Relaxed structures from a DFT study of these cases:
- MoOCl4 adsorbed on a full inhibitor layer of butanethiol (bound by BuSH → C4H9S* + ½ H2; 5.6 per nm²) on bare TiN(100)
- the reaction [C4H9S]* + MoOCl4 → Cl* + [C4H9S]MoOCl3 at a full inhibitor layer of butanethiol (bound by BuSH → C4H9S* + ½ H2; 5.6 per nm²) on bare TiN(100)
- the reaction MoOCl4 → MoOCl3* + Cl* at a full inhibitor layer of butanethiol (bound by BuSH → C4H9S* + ½ H2; 5.6 per nm²) on bare TiN(100)
- MoOCl4 adsorbed on a full inhibitor layer of butanethiol (bound by BuSH → C4H9S* + ½ H2; 5.6 per nm²), less one molecule per cell, on bare TiN(100)
- the reaction MoOCl4 → MoOCl3* + Cl* at a full inhibitor layer of butanethiol (bound by BuSH → C4H9S* + ½ H2; 5.6 per nm²), less one molecule per cell, on bare TiN(100)
- the reaction [C4H9S]* + MoOCl4 → Cl* + [C4H9S]MoOCl3* at a full inhibitor layer of butanethiol (bound by BuSH → C4H9S* + ½ H2; 5.6 per nm²), less one molecule per cell, on bare TiN(100)

They can include metastable forms and reference structures, such as a clean host or a free molecule. Learned potentials proposed many of the starting structures, and made any amorphous part.

A slab (C36Cl4H81MoN80OS9Ti80), relaxed in r2SCAN+rVV10 with the first 80 atoms held:
292
Lattice="13.3585 0 0 0 13.3585 0 0 0 30" pbc="T T F"
N 0 0 6
N 6.679 0 6
Ti 4.676 0.668 6
Ti 11.355 0.668 6
N 2.672 1.336 6
N 9.351 1.336 6
Ti 0.668 2.004 6
Ti 7.347 2.004 6
N 5.343 2.672 6
N 12.023 2.672 6
Ti 3.34 3.34 6
Ti 10.019 3.34 6
N 1.336 4.008 6
N 8.015 4.008 6
Ti 6.011 4.676 6
Ti 12.691 4.676 6
N 4.008 5.343 6
N 10.687 5.343 6
Ti 2.004 6.011 6
Ti 8.683 6.011 6
N 0 6.679 6
N 6.679 6.679 6
Ti 4.676 7.347 6
Ti 11.355 7.347 6
N 2.672 8.015 6
N 9.351 8.015 6
Ti 0.668 8.683 6
Ti 7.347 8.683 6
N 5.343 9.351 6
N 12.023 9.351 6
Ti 3.34 10.019 6
Ti 10.019 10.019 6
N 1.336 10.687 6
N 8.015 10.687 6
Ti 6.011 11.355 6
Ti 12.691 11.355 6
N 4.008 12.023 6
N 10.687 12.023 6
Ti 2.004 12.691 6
Ti 8.683 12.691 6
Ti 0 0 8.112
Ti 6.679 0 8.112
N 4.676 0.668 8.112
N 11.355 0.668 8.112
Ti 2.672 1.336 8.112
Ti 9.351 1.336 8.112
N 0.668 2.004 8.112
N 7.347 2.004 8.112
Ti 5.343 2.672 8.112
Ti 12.023 2.672 8.112
N 3.34 3.34 8.112
N 10.019 3.34 8.112
Ti 1.336 4.008 8.112
Ti 8.015 4.008 8.112
N 6.011 4.676 8.112
N 12.691 4.676 8.112
Ti 4.008 5.343 8.112
Ti 10.687 5.343 8.112
N 2.004 6.011 8.112
N 8.683 6.011 8.112
Ti 0 6.679 8.112
Ti 6.679 6.679 8.112
N 4.676 7.347 8.112
N 11.355 7.347 8.112
Ti 2.672 8.015 8.112
Ti 9.351 8.015 8.112
N 0.668 8.683 8.112
N 7.347 8.683 8.112
Ti 5.343 9.351 8.112
Ti 12.023 9.351 8.112
N 3.34 10.019 8.112
N 10.019 10.019 8.112
Ti 1.336 10.687 8.112
Ti 8.015 10.687 8.112
N 6.011 11.355 8.112
N 12.691 11.355 8.112
Ti 4.008 12.023 8.112
Ti 10.687 12.023 8.112
N 2.004 12.691 8.112
N 8.683 12.691 8.112
Ti 4.673 0.647 10.223
Ti 11.374 0.681 10.23
Ti 0.662 2.001 10.249
Ti 7.353 1.999 10.212
Ti 3.318 3.341 10.237
Ti 10.002 3.334 10.24
Ti 5.986 4.673 10.239
Ti 12.697 4.686 10.232
Ti 1.985 5.999 10.236
Ti 8.695 6.02 10.222
Ti 4.679 7.348 10.217
Ti 11.339 7.344 10.238
Ti 0.675 8.671 10.214
Ti 7.331 8.675 10.236
Ti 3.349 10.006 10.226
Ti 10.042 10.026 10.224
N 1.337 10.69 10.246
Ti 6.03 11.365 10.218
Ti 12.681 11.368 10.242
Ti 2.013 12.707 10.228
Ti 8.679 12.683 10.238
N 0.008 0 10.265
N 6.681 0.003 10.257
N 2.671 1.338 10.251
N 9.353 1.327 10.274
N 5.334 2.664 10.271
N 12.016 2.686 10.28
N 1.329 4.001 10.262
N 8 4.017 10.264
N 3.99 5.345 10.275
N 10.685 5.336 10.269
N 6.679 6.669 10.262
N 13.347 6.686 10.269
N 2.675 8.004 10.264
N 9.345 8.028 10.265
N 12.034 9.349 10.272
N 5.344 9.358 10.263
N 8.026 10.675 10.27
N 4.012 12.007 10.269
N 10.689 12.036 10.271
N 11.413 0.722 12.239
N 7.373 2.036 12.238
N 8.737 6.047 12.249
N 4.734 7.378 12.236
N 0.733 8.707 12.239
N 10.098 10.061 12.249
Ti 1.345 10.701 12.243
N 6.078 11.382 12.245
N 4.66 0.627 12.266
Ti 2.686 1.311 12.325
N 0.659 1.986 12.324
Ti 5.344 2.647 12.319
N 3.344 3.349 12.339
N 9.928 3.302 12.275
N 5.915 4.638 12.28
N 12.713 4.713 12.259
N 1.93 5.993 12.283
N 11.286 7.321 12.3
N 7.278 8.65 12.292
N 3.288 9.979 12.29
N 2.042 12.672 12.312
N 8.616 12.653 12.281
Ti 0.025 0.001 12.398
Ti 6.677 0.013 12.426
Ti 9.337 1.311 12.394
Ti 11.988 2.711 12.397
Ti 1.326 3.99 12.444
Ti 7.99 4.032 12.362
Ti 10.679 5.329 12.404
Ti 3.978 5.357 12.379
Ti 6.676 6.669 12.368
Ti 13.345 6.716 12.384
Ti 2.693 8.001 12.381
Ti 9.347 8.038 12.373
Ti 12.047 9.342 12.38
Ti 5.336 9.377 12.385
Ti 8.037 10.667 12.37
N 12.691 11.348 12.383
Ti 4.031 11.991 12.374
Ti 10.707 12.047 12.38
S 10.318 0.082 14.441
S 11.339 4.123 14.546
S 7.513 5.483 14.457
S 3.623 6.9 14.502
S 12.954 8.143 14.522
S 8.977 9.433 14.486
S 5.006 10.801 14.512
S 6.649 1.24 14.604
Cl 1.143 3.748 14.724
Cl 3.217 1.321 14.78
H 9.164 3.131 14.774
S 0.539 12.92 14.923
H 5.292 4.779 15.128
H 10.793 7.266 15.138
H 6.804 8.674 15.221
H 1.455 6.255 15.302
H 12.172 11.315 15.257
H 2.87 10.124 15.447
H 8.309 12.455 15.356
C 9.989 3.332 15.468
C 6.268 4.842 15.62
C 11.743 7.41 15.666
C 7.79 8.769 15.69
C 9.308 12.672 15.742
H 10.391 2.365 15.769
C 2.439 6.337 15.762
C 3.904 10.147 15.81
H 6.571 3.826 15.876
H 12.123 6.418 15.922
H 8.127 7.761 15.94
C 12.661 12.028 15.928
H 5.032 13.324 15.864
H 2.748 5.33 16.047
H 4.21 9.112 15.978
H 9.785 11.713 15.96
C 5.972 0.454 16.106
H 11.931 12.778 16.226
H 6.673 13.024 16.391
Mo 1.519 1.242 16.469
H 9.389 5.155 16.47
H 5.788 6.705 16.572
H 11.119 9.22 16.645
C 9.468 4.087 16.688
H 1.98 8.213 16.712
H 7.289 10.616 16.662
H 8.673 1.079 16.798
H 5.083 2.228 16.935
H 8.441 3.737 16.853
C 6.205 5.733 16.855
C 11.544 8.247 16.918
C 7.733 9.651 16.928
H 0.104 10.295 16.934
H 3.595 11.96 16.918
C 9.29 0.194 16.985
C 2.366 7.226 16.987
C 4.024 10.972 17.086
H 10.304 0.563 17.172
C 5.8 1.458 17.236
Cl 12.764 1.827 17.181
H 7.224 5.919 17.212
C 13.248 11.344 17.16
H 8.753 9.86 17.269
H 5.084 11.128 17.316
H 6.753 1.97 17.422
H 3.369 7.378 17.401
H 12.515 8.44 17.386
H 0.839 11.798 17.436
H 9.663 7.357 17.467
O 2.086 0.124 17.551
Cl 2.435 3.1 17.597
H 4.37 4.921 17.636
H 0.471 6.434 17.625
H 5.927 8.797 17.72
H 11.233 4.313 17.92
C 10.646 7.531 17.92
C 10.234 3.869 17.985
C 5.39 5.112 17.981
C 1.471 6.59 18.049
H 2.3 10.094 18.024
H 10.396 2.798 18.135
H 11.068 6.54 18.115
C 6.947 9.005 18.062
H 11.385 10.895 18.148
H 7.788 12.462 18.088
H 5.81 4.13 18.219
C 8.807 12.829 18.236
H 4.335 0.352 18.347
H 1.847 5.593 18.287
H 7.39 8.03 18.293
C 3.34 10.311 18.28
C 12.294 11.472 18.346
H 9.425 11.941 18.398
H 11.986 12.52 18.422
C 5.316 0.797 18.525
H 3.81 9.339 18.47
H 5.986 13.329 18.786
H 9.227 5.483 19.043
H 4.928 6.948 19.051
H 1.003 8.426 19.102
H 10.065 9.274 19.079
H 6.461 10.832 19.127
C 9.462 4.425 19.176
C 5.363 5.964 19.242
C 10.488 8.279 19.235
H 8.271 1.273 19.314
H 8.511 3.896 19.296
C 1.376 7.423 19.317
C 6.907 9.855 19.323
H 2.858 12.097 19.413
C 8.863 0.366 19.465
H 4.498 2.556 19.486
H 6.372 6.121 19.634
H 13.252 10.008 19.637
C 3.381 11.151 19.55
H 9.891 0.675 19.674
C 5.222 1.766 19.696
H 11.453 8.406 19.729
H 7.913 10.026 19.714
C 12.912 11.044 19.668
H 2.356 7.536 19.787
H 4.408 11.38 19.844
H 6.188 2.236 19.904
H 9.829 7.744 19.922
H 0.416 11.669 19.907
H 4.772 5.484 20.024
H 0.707 6.963 20.048
H 10.022 4.319 20.107
H 6.32 9.373 20.107
H 2.909 10.62 20.38
H 8.475 13.218 20.351
H 12.195 11.131 20.487
H 4.901 1.252 20.604

A slab (C36Cl4H81MoN80OS9Ti80, net moment 1 μB), relaxed in r2SCAN+rVV10 with the first 80 atoms held:
292
Lattice="13.3585 0 0 0 13.3585 0 0 0 30" pbc="T T F"
N 0 0 6
N 6.679 0 6
Ti 4.676 0.668 6
Ti 11.355 0.668 6
N 2.672 1.336 6
N 9.351 1.336 6
Ti 0.668 2.004 6
Ti 7.347 2.004 6
N 5.343 2.672 6
N 12.023 2.672 6
Ti 3.34 3.34 6
Ti 10.019 3.34 6
N 1.336 4.008 6
N 8.015 4.008 6
Ti 6.011 4.676 6
Ti 12.691 4.676 6
N 4.008 5.343 6
N 10.687 5.343 6
Ti 2.004 6.011 6
Ti 8.683 6.011 6
N 0 6.679 6
N 6.679 6.679 6
Ti 4.676 7.347 6
Ti 11.355 7.347 6
N 2.672 8.015 6
N 9.351 8.015 6
Ti 0.668 8.683 6
Ti 7.347 8.683 6
N 5.343 9.351 6
N 12.023 9.351 6
Ti 3.34 10.019 6
Ti 10.019 10.019 6
N 1.336 10.687 6
N 8.015 10.687 6
Ti 6.011 11.355 6
Ti 12.691 11.355 6
N 4.008 12.023 6
N 10.687 12.023 6
Ti 2.004 12.691 6
Ti 8.683 12.691 6
Ti 0 0 8.112
Ti 6.679 0 8.112
N 4.676 0.668 8.112
N 11.355 0.668 8.112
Ti 2.672 1.336 8.112
Ti 9.351 1.336 8.112
N 0.668 2.004 8.112
N 7.347 2.004 8.112
Ti 5.343 2.672 8.112
Ti 12.023 2.672 8.112
N 3.34 3.34 8.112
N 10.019 3.34 8.112
Ti 1.336 4.008 8.112
Ti 8.015 4.008 8.112
N 6.011 4.676 8.112
N 12.691 4.676 8.112
Ti 4.008 5.343 8.112
Ti 10.687 5.343 8.112
N 2.004 6.011 8.112
N 8.683 6.011 8.112
Ti 0 6.679 8.112
Ti 6.679 6.679 8.112
N 4.676 7.347 8.112
N 11.355 7.347 8.112
Ti 2.672 8.015 8.112
Ti 9.351 8.015 8.112
N 0.668 8.683 8.112
N 7.347 8.683 8.112
Ti 5.343 9.351 8.112
Ti 12.023 9.351 8.112
N 3.34 10.019 8.112
N 10.019 10.019 8.112
Ti 1.336 10.687 8.112
Ti 8.015 10.687 8.112
N 6.011 11.355 8.112
N 12.691 11.355 8.112
Ti 4.008 12.023 8.112
Ti 10.687 12.023 8.112
N 2.004 12.691 8.112
N 8.683 12.691 8.112
Ti 4.673 0.648 10.224
Ti 11.372 0.681 10.228
N 2.671 1.337 10.247
Ti 0.662 2.002 10.248
Ti 7.352 1.999 10.212
Ti 3.318 3.34 10.239
Ti 10.003 3.334 10.239
Ti 5.988 4.673 10.237
Ti 12.697 4.684 10.232
Ti 1.986 5.998 10.237
Ti 8.695 6.019 10.221
Ti 4.679 7.348 10.217
Ti 11.34 7.345 10.236
Ti 0.674 8.669 10.212
Ti 7.332 8.676 10.234
Ti 3.35 10.006 10.224
Ti 10.041 10.026 10.223
N 1.338 10.688 10.243
Ti 6.029 11.364 10.217
Ti 12.682 11.367 10.242
Ti 2.012 12.706 10.228
Ti 8.68 12.684 10.237
N 0.007 0.001 10.26
N 6.681 0.002 10.258
N 9.353 1.328 10.274
N 5.335 2.665 10.269
N 12.016 2.686 10.28
N 1.329 4.001 10.263
N 8.001 4.017 10.264
N 3.991 5.345 10.275
N 10.686 5.337 10.27
N 6.679 6.669 10.263
N 13.347 6.685 10.27
N 2.674 8.004 10.263
N 9.346 8.027 10.266
N 12.033 9.349 10.272
N 5.344 9.358 10.264
N 8.026 10.676 10.269
N 4.012 12.008 10.268
N 10.689 12.036 10.271
N 11.411 0.721 12.239
N 7.372 2.036 12.239
N 8.736 6.047 12.25
N 4.733 7.377 12.237
N 0.732 8.706 12.239
N 10.097 10.06 12.249
Ti 1.345 10.697 12.238
N 6.077 11.381 12.246
N 4.659 0.628 12.271
Ti 2.684 1.312 12.315
N 0.657 1.987 12.325
Ti 5.344 2.648 12.316
N 3.345 3.346 12.346
N 9.928 3.303 12.275
N 5.917 4.639 12.279
N 12.713 4.713 12.262
N 1.93 5.992 12.286
N 11.286 7.321 12.301
N 7.278 8.651 12.291
N 3.288 9.978 12.288
N 2.039 12.671 12.316
N 8.618 12.653 12.282
Ti 0.024 0.002 12.381
Ti 6.676 0.013 12.424
Ti 9.337 1.31 12.393
Ti 11.987 2.711 12.397
Ti 1.325 3.988 12.441
Ti 7.989 4.032 12.363
Ti 10.678 5.329 12.404
Ti 3.977 5.357 12.38
Ti 6.676 6.669 12.368
Ti 13.344 6.716 12.385
Ti 2.692 7.998 12.38
Ti 9.346 8.038 12.374
Ti 12.046 9.342 12.379
Ti 5.335 9.377 12.386
Ti 8.036 10.667 12.369
N 12.693 11.348 12.388
Ti 4.03 11.99 12.37
Ti 10.706 12.047 12.379
S 10.324 0.081 14.447
S 7.513 5.485 14.46
S 3.621 6.902 14.506
S 12.955 8.148 14.526
S 8.977 9.435 14.489
S 5 10.806 14.516
S 6.653 1.24 14.609
S 11.337 4.125 14.552
Cl 1.143 3.727 14.738
Cl 3.217 1.303 14.804
H 9.159 3.139 14.778
S 0.552 12.929 14.937
H 5.291 4.787 15.133
H 10.793 7.274 15.144
H 6.802 8.679 15.223
H 1.452 6.254 15.303
H 12.192 11.333 15.277
H 2.862 10.13 15.449
H 8.317 12.456 15.365
C 9.985 3.336 15.472
C 6.268 4.847 15.625
C 11.743 7.417 15.671
C 7.788 8.772 15.693
H 10.381 2.367 15.772
C 2.436 6.337 15.764
C 3.895 10.154 15.814
C 9.315 12.672 15.751
H 6.569 3.83 15.88
H 12.122 6.424 15.927
H 8.124 7.764 15.943
H 5.043 13.322 15.875
H 2.746 5.331 16.048
H 4.202 9.12 15.985
H 9.791 11.712 15.967
C 12.677 12.045 15.95
C 5.983 0.454 16.114
H 11.943 12.79 16.244
H 6.684 13.025 16.399
Mo 1.515 1.27 16.484
H 9.389 5.159 16.476
H 5.793 6.711 16.576
C 9.466 4.09 16.694
H 1.975 8.212 16.712
H 11.121 9.227 16.651
H 7.287 10.619 16.665
H 8.679 1.077 16.807
H 5.099 2.232 16.942
H 8.438 3.743 16.858
C 6.206 5.738 16.86
C 11.545 8.254 16.923
C 7.731 9.653 16.931
H 0.114 10.307 16.949
H 3.579 11.967 16.922
C 9.296 0.192 16.995
C 2.363 7.227 16.989
C 4.013 10.98 17.09
H 10.31 0.563 17.183
C 5.811 1.458 17.245
Cl 12.763 1.853 17.171
H 7.225 5.92 17.219
C 13.262 11.355 17.18
H 8.751 9.862 17.272
H 5.072 11.142 17.318
H 6.766 1.967 17.433
H 3.367 7.381 17.4
H 12.516 8.446 17.391
H 9.662 7.367 17.47
H 0.856 11.802 17.461
O 2.058 0.158 17.586
Cl 2.45 3.112 17.607
H 4.365 4.941 17.636
H 0.47 6.434 17.632
H 5.924 8.801 17.721
H 11.23 4.314 17.927
C 10.645 7.538 17.924
C 10.231 3.871 17.991
C 5.386 5.121 17.984
H 2.296 10.093 18.033
H 10.39 2.799 18.141
H 11.065 6.546 18.119
C 1.47 6.593 18.053
C 6.944 9.007 18.064
H 7.794 12.46 18.096
H 5.798 4.136 18.221
H 11.396 10.905 18.16
C 8.813 12.827 18.245
H 1.849 5.596 18.293
H 7.386 8.032 18.294
C 3.337 10.315 18.286
H 4.341 0.354 18.353
C 12.305 11.48 18.365
H 9.43 11.938 18.407
H 11.996 12.528 18.444
C 5.323 0.798 18.532
H 3.812 9.345 18.472
H 5.991 13.329 18.792
H 9.228 5.487 19.049
H 4.934 6.958 19.057
H 1.004 8.43 19.104
H 10.069 9.283 19.085
H 6.46 10.834 19.13
C 9.46 4.427 19.182
C 5.362 5.97 19.247
C 10.488 8.285 19.24
H 8.277 1.271 19.323
H 8.507 3.901 19.301
C 1.377 7.427 19.321
C 6.904 9.856 19.326
H 2.855 12.098 19.425
C 8.868 0.364 19.474
H 4.507 2.556 19.498
H 6.372 6.121 19.64
C 3.38 11.152 19.557
H 9.896 0.672 19.685
C 5.23 1.765 19.705
H 11.453 8.408 19.737
H 7.909 10.025 19.718
H 13.252 10.007 19.654
C 12.916 11.045 19.687
H 2.358 7.541 19.789
H 4.407 11.382 19.848
H 6.196 2.234 19.913
H 9.825 7.752 19.925
H 0.423 11.665 19.931
H 4.767 5.494 20.027
H 10.019 4.32 20.113
H 0.709 6.969 20.052
H 6.314 9.375 20.109
H 2.911 10.619 20.387
H 8.479 13.216 20.359
H 12.197 11.132 20.504
H 4.91 1.249 20.613

A slab (C36Cl4H81MoN80OS9Ti80), relaxed in r2SCAN+rVV10 with the first 80 atoms held:
292
Lattice="13.3585 0 0 0 13.3585 0 0 0 30" pbc="T T F"
N 0 0 6
N 6.679 0 6
Ti 4.676 0.668 6
Ti 11.355 0.668 6
N 2.672 1.336 6
N 9.351 1.336 6
Ti 0.668 2.004 6
Ti 7.347 2.004 6
N 5.343 2.672 6
N 12.023 2.672 6
Ti 3.34 3.34 6
Ti 10.019 3.34 6
N 1.336 4.008 6
N 8.015 4.008 6
Ti 6.011 4.676 6
Ti 12.691 4.676 6
N 4.008 5.343 6
N 10.687 5.343 6
Ti 2.004 6.011 6
Ti 8.683 6.011 6
N 0 6.679 6
N 6.679 6.679 6
Ti 4.676 7.347 6
Ti 11.355 7.347 6
N 2.672 8.015 6
N 9.351 8.015 6
Ti 0.668 8.683 6
Ti 7.347 8.683 6
N 5.343 9.351 6
N 12.023 9.351 6
Ti 3.34 10.019 6
Ti 10.019 10.019 6
N 1.336 10.687 6
N 8.015 10.687 6
Ti 6.011 11.355 6
Ti 12.691 11.355 6
N 4.008 12.023 6
N 10.687 12.023 6
Ti 2.004 12.691 6
Ti 8.683 12.691 6
Ti 0 0 8.112
Ti 6.679 0 8.112
N 4.676 0.668 8.112
N 11.355 0.668 8.112
Ti 2.672 1.336 8.112
Ti 9.351 1.336 8.112
N 0.668 2.004 8.112
N 7.347 2.004 8.112
Ti 5.343 2.672 8.112
Ti 12.023 2.672 8.112
N 3.34 3.34 8.112
N 10.019 3.34 8.112
Ti 1.336 4.008 8.112
Ti 8.015 4.008 8.112
N 6.011 4.676 8.112
N 12.691 4.676 8.112
Ti 4.008 5.343 8.112
Ti 10.687 5.343 8.112
N 2.004 6.011 8.112
N 8.683 6.011 8.112
Ti 0 6.679 8.112
Ti 6.679 6.679 8.112
N 4.676 7.347 8.112
N 11.355 7.347 8.112
Ti 2.672 8.015 8.112
Ti 9.351 8.015 8.112
N 0.668 8.683 8.112
N 7.347 8.683 8.112
Ti 5.343 9.351 8.112
Ti 12.023 9.351 8.112
N 3.34 10.019 8.112
N 10.019 10.019 8.112
Ti 1.336 10.687 8.112
Ti 8.015 10.687 8.112
N 6.011 11.355 8.112
N 12.691 11.355 8.112
Ti 4.008 12.023 8.112
Ti 10.687 12.023 8.112
N 2.004 12.691 8.112
N 8.683 12.691 8.112
Ti 4.693 0.655 10.231
Ti 11.345 0.664 10.235
N 2.678 1.335 10.231
Ti 0.652 2.002 10.181
Ti 7.374 2.011 10.24
Ti 10.013 3.335 10.232
Ti 3.344 3.36 10.237
Ti 5.998 4.653 10.232
Ti 12.679 4.688 10.237
Ti 1.979 6 10.237
Ti 8.694 6.01 10.228
N 6.673 6.677 10.246
Ti 4.664 7.354 10.222
Ti 11.335 7.354 10.229
Ti 0.678 8.694 10.227
Ti 7.341 8.698 10.227
Ti 3.334 10.008 10.222
Ti 10.031 10.033 10.228
Ti 12.662 11.347 10.231
Ti 6.034 11.364 10.222
Ti 2.011 12.66 10.195
N 6.696 0.009 10.278
N 9.362 1.337 10.277
N 5.345 2.66 10.275
N 12.022 2.673 10.282
N 1.328 4.003 10.266
N 8.01 4.017 10.262
N 10.682 5.342 10.257
N 3.996 5.351 10.272
N 13.342 6.69 10.275
N 2.666 8.002 10.265
N 9.339 8.023 10.263
N 12.025 9.343 10.277
N 5.338 9.36 10.259
N 1.329 10.684 10.261
N 8.028 10.69 10.28
N 4.021 12.009 10.269
N 10.687 12.031 10.258
Ti 8.709 12.695 10.26
N -0.001 13.34 10.27
N 0.69 1.941 12.142
Ti 2.675 1.341 12.223
Ti 6.675 6.686 12.25
N 4.721 7.386 12.25
N 0.724 8.712 12.247
N 10.067 10.033 12.239
N 6.081 11.396 12.245
N 2.052 12.707 12.192
N 4.599 0.614 12.262
N 11.396 0.688 12.314
N 7.413 2.039 12.251
N 10.034 3.359 12.272
N 5.965 4.671 12.334
N 12.68 4.707 12.314
Ti 10.658 5.328 12.349
N 1.905 5.972 12.282
N 8.679 6.037 12.333
N 11.276 7.333 12.281
N 7.266 8.664 12.266
N 3.284 9.982 12.291
N 12.672 11.334 12.3
Ti 0.022 13.31 12.34
Ti 6.688 0.022 12.385
Ti 5.334 2.642 12.383
Ti 12.098 2.668 12.38
N 3.343 3.334 12.404
Ti 1.307 3.999 12.382
Ti 7.959 4.041 12.375
Ti 3.985 5.341 12.373
Ti 13.324 6.707 12.377
Ti 2.686 7.99 12.368
Ti 9.338 8.013 12.381
Ti 12.036 9.348 12.406
Ti 5.338 9.378 12.381
Ti 8.038 10.644 12.386
Ti 1.353 10.699 12.418
Ti 4.017 11.985 12.376
N 8.691 12.696 12.407
Ti 9.399 1.4 12.479
Ti 10.683 12.036 12.544
S 6.137 1.423 14.44
S 0.549 2.669 14.464
S 3.53 6.742 14.469
S 12.975 8.234 14.525
S 8.904 9.246 14.494
S 5.084 10.695 14.521
S 1.387 12.017 14.539
Cl 9.603 1.773 14.775
Cl 10.926 4.911 14.825
S 11.009 12.006 14.833
S 7.546 4.729 14.87
H 5.157 4.514 14.955
H 1.312 5.98 15.041
H 4.174 0.131 15.117
H 6.706 8.414 15.086
H 3.043 9.719 15.357
H 8.789 12.769 15.433
C 4.771 0.943 15.545
H 10.836 7.594 15.454
C 2.261 6.059 15.583
C 7.677 8.467 15.594
H 4.123 1.821 15.653
C 5.943 4.421 15.709
H 2.577 5.048 15.848
H 8.016 7.448 15.79
C 4.038 9.892 15.778
H 13.065 10.857 15.784
C 11.834 7.75 15.866
C 9.569 12.198 15.939
H 4.478 8.909 15.963
C 0.669 11.293 16.041
H 5.981 3.392 16.059
H 9.202 11.185 16.105
C 0.259 3.221 16.164
H 0.141 4.303 16.219
H 12.189 6.787 16.237
H 12.65 2.789 16.417
H 1.328 10.479 16.351
H 5.365 6.339 16.498
H 1.666 7.892 16.515
Mo 9.26 4.473 16.555
H 11.328 9.691 16.638
H 7.131 10.242 16.681
C 2.118 6.941 16.818
H 5.79 12.906 16.821
H 13.189 13.115 16.806
C 5.397 0.567 16.884
H 1.566 1.673 16.897
C 5.734 5.379 16.872
C 7.586 9.266 16.89
H 3.435 11.639 16.864
H 6.262 1.213 17.049
H 2.246 3.281 17.02
C 11.797 8.766 16.997
H 10.336 0.495 17.094
C 1.316 2.712 17.137
C 3.978 10.709 17.06
C 0.512 12.325 17.146
H 3.116 7.177 17.2
H 8.601 9.469 17.249
O 9.091 5.967 17.253
H 12.819 9.025 17.292
C 9.972 12.835 17.257
H 6.691 5.579 17.354
H 4.993 11 17.35
H 1.476 12.809 17.35
H 3.785 4.7 17.522
H 0.304 6.038 17.572
H 5.803 8.339 17.663
H 10.801 12.266 17.689
H 7.998 0.098 17.821
Cl 7.875 3.046 17.776
Cl 10.947 3.555 17.907
C 4.793 4.815 17.931
C 1.303 6.301 17.936
H 10.026 7.943 17.889
H 2.33 9.628 17.935
H 3.607 0.062 17.992
C 6.824 8.55 17.996
C 4.468 0.732 18.074
H 4.062 1.748 18.055
H 5.137 3.811 18.201
H 1.778 5.357 18.222
H 7.293 7.579 18.18
C 11.035 8.22 18.201
C 3.332 9.957 18.22
H 12.385 11.192 18.183
C 8.808 12.857 18.244
H 3.9 9.04 18.413
C 13.328 11.686 18.419
H 8.416 11.84 18.367
H 11.503 7.284 18.529
C 0.815 2.803 18.58
H 13.344 2.102 18.702
H 0.647 10.889 18.744
H 0.383 3.791 18.753
H 4.452 6.708 18.949
H 0.677 8.131 18.928
H 10.462 10.126 19.077
H 6.368 10.35 19.123
C 4.755 5.683 19.182
C 1.176 7.189 19.167
H 12.397 0.09 19.265
C 6.799 9.359 19.285
H 2.72 11.716 19.339
C 5.203 0.502 19.387
C 10.957 9.194 19.369
H 5.668 12.871 19.408
H 9.6 1.083 19.484
H 6.001 1.238 19.512
H 2.285 1.511 19.522
H 2.728 3.214 19.527
C 3.257 10.778 19.5
C 9.214 0.067 19.596
C 1.886 2.521 19.622
H 5.744 5.73 19.643
H 2.158 7.43 19.581
C 13.115 12.677 19.551
H 7.811 9.504 19.671
H 11.949 9.453 19.745
H 0.69 13.176 19.823
H 4.055 5.292 19.924
H 0.594 6.696 19.947
H 4.252 11.029 19.868
H 6.213 8.861 20.06
H 9.994 12.815 20.059
H 4.534 0.576 20.247
H 10.39 8.764 20.197
H 8.367 0.104 20.283
H 2.737 10.23 20.289
H 12.73 12.181 20.445
H 1.484 2.621 20.632
